Relaxed surfaces of Bi3AsO7 (R3m)

Miller indices refer to the conventional cell with roughly a = 8.2 Å, c = 9.3 Å. A slab's termination, or an adsorbate's site, needn't be the most stable one. Unless it was free, the lattice is the bulk crystal's, which may come from another functional.

A (11-20) slab (3 As, 9 Bi and 21 O atoms), relaxed in r2SCAN:
33
Lattice="5.5496 0 0 -0.3657 7.7092 0 0 0 26.1765" pbc="T T F"
O 5.34 0.723 7.46
Bi 0.31 6.54 7.606
O 1.995 4.524 8.028
Bi 3.936 1.258 8.887
O 4.142 6.162 8.86
O 4.372 3.475 9.088
As 3.218 4.735 9.12
O 1.414 7.127 9.245
O 5.249 1.068 10.48
O 2.557 4.825 10.704
Bi 0.776 3.509 11.206
Bi 0.666 7.35 11.193
O 5.204 5.336 11.52
O 2.562 1.57 11.688
O 4.482 0.131 13.088
As 3.529 1.536 13.088
O 4.53 2.965 13.088
O 1.652 3.891 13.088
Bi 3.667 5.232 13.088
O 2.562 1.57 14.488
O 5.204 5.336 14.656
Bi 0.776 3.509 14.971
Bi 0.666 7.35 14.984
O 2.557 4.825 15.472
O 5.249 1.068 15.696
O 1.414 7.127 16.932
O 4.372 3.475 17.088
As 3.218 4.735 17.056
Bi 3.936 1.258 17.29
O 4.142 6.162 17.316
O 1.995 4.524 18.149
Bi 0.31 6.54 18.571
O 5.34 0.723 18.717

A (13-41) slab (6 As, 18 Bi and 42 O atoms), relaxed in r2SCAN with the first 32 atoms held:
66
Lattice="7.7179 0 0 -3.333 11.7822 0 0 0 28.2012" pbc="T T F"
Bi -0.377 7.731 11.589
O 5.072 5.956 11.711
Bi 3.482 7.815 11.823
O -2.488 8.997 11.795
O 7.28 0.981 12.03
As 1.484 11.112 12.624
O 1.108 3.443 12.734
Bi -2.303 10.894 12.703
O 1.214 6.37 12.859
O 0.046 10.244 12.936
O 2.865 10.145 12.972
Bi -0.64 2.515 13.466
O 4.809 0.74 13.587
Bi 3.219 2.599 13.699
O 4.967 3.781 13.672
O 3.684 7.547 13.906
As 1.221 5.896 14.5
Bi 5.151 5.678 14.579
O -2.488 10.009 14.61
O 0.951 1.153 14.736
O 2.602 4.929 14.848
O -0.217 5.028 14.813
Bi 3.482 9.081 15.342
O 1.214 7.306 15.464
O 1.371 10.347 15.548
Bi -0.377 9.165 15.576
O 3.422 2.331 15.783
As 0.958 0.68 16.377
Bi 4.888 0.462 16.455
O 4.967 4.793 16.487
O 5.072 7.72 16.612
O 3.905 11.594 16.689
O 4.257 10.678 7.51
O 0.905 8.038 7.825
Bi -0.917 7.155 8.099
As 4.779 10.017 8.911
O -1.476 9.096 8.967
Bi 1.54 9.68 8.957
O 4.972 4.8 9.172
O 3.545 8.907 9.422
O 1.035 2.387 9.844
O -0.367 6.448 9.944
Bi 6.985 1.299 10.002
O -2.774 11.231 10.108
Bi 1.415 4.162 10.758
As 5.003 4.504 10.784
O 1.248 8.694 10.764
O 1.54 11.546 11.005
O 6.329 3.483 11.263
O 3.536 3.693 11.295
O -1.07 11.395 16.729
Bi 3.103 3.961 17.056
Bi -0.646 3.724 17.154
O 1.065 2.027 17.41
O 0.972 5.056 17.442
O -0.091 9.014 17.75
As 4.868 7.521 18.276
Bi 1.227 6.926 18.443
O 1.026 11.719 18.427
O 3.493 6.53 18.573
O -1.479 6.544 18.729
Bi -0.718 10.67 18.789
O 4.891 8.94 19.12
O 6.553 3.709 19.172
O 0.741 5.981 20.276
Bi -1.184 5.315 20.429
